Relaxed crystal structures

La3V4Fe3 (P63/mmc), relaxed in r2SCAN:
{"group": "P6_3/mmc", "cell": {"a": 9.267, "c": 5.237}, "sites": [["La", "6h", 0.1404, 0.2808, 0.25], ["V", "2c", "1/3", "2/3", 0.25], ["V", "6g", 0.5, 0, 0], ["Fe", "6h", 0.7547, 0.5094, 0.25]]}

La3V4Fe3 (P4/nmm), relaxed in r2SCAN:
{"group": "P4/nmm", "origin": 2, "cell": {"a": 4.105, "c": 25.517}, "sites": [["Fe", "2c", 0.25, 0.25, -0.0001], ["V", "4f", 0.75, 0.25, 0.0566], ["V", "2c", 0.25, 0.25, 0.1193], ["V", "2c", 0.25, 0.25, 0.8809], ["Fe", "4f", 0.75, 0.25, 0.1697], ["La", "2c", 0.25, 0.25, 0.2549], ["La", "2c", 0.25, 0.25, 0.645], ["La", "2c", 0.25, 0.25, 0.4518]]}

La3V4Fe3 (P-3m1), relaxed in r2SCAN:
{"group": "P-3m1", "cell": {"a": 4.091, "c": 29.743}, "sites": [["V", "2d", "1/3", "2/3", 0.0135], ["V", "2c", 0, 0, 0.0439], ["Fe", "2d", "1/3", "2/3", 0.9282], ["V", "2d", "1/3", "2/3", 0.0997], ["V", "2c", 0, 0, 0.1351], ["Fe", "2d", "1/3", "2/3", 0.8415], ["Fe", "2d", "1/3", "2/3", 0.1783], ["La", "2c", 0, 0, 0.2448], ["La", "2d", "1/3", "2/3", 0.6496], ["La", "2d", "1/3", "2/3", 0.4502]]}

La3V4Fe3 (P4/nmm), relaxed in r2SCAN:
{"group": "P4/nmm", "origin": 2, "cell": {"a": 4.11, "c": 50.028}, "sites": [["La", "2c", 0.25, 0.25, 0.2306], ["La", "2c", 0.25, 0.25, 0.3279], ["La", "2c", 0.25, 0.25, 0.4263], ["La", "2c", 0.25, 0.25, 0.5248], ["La", "2c", 0.25, 0.25, 0.623], ["La", "2c", 0.25, 0.25, 0.7204], ["V", "2a", 0.75, 0.25, 0], ["V", "2c", 0.25, 0.25, 0.0892], ["V", "4f", 0.75, 0.25, 0.059], ["V", "4f", 0.75, 0.25, 0.1188], ["V", "4f", 0.75, 0.25, 0.1777], ["Fe", "2c", 0.25, 0.25, 0.0301], ["Fe", "2c", 0.25, 0.25, 0.1487], ["Fe", "2c", 0.25, 0.25, 0.7959], ["Fe", "2c", 0.25, 0.25, 0.8527], ["Fe", "2c", 0.25, 0.25, 0.9112], ["Fe", "2c", 0.25, 0.25, 0.9708]]}
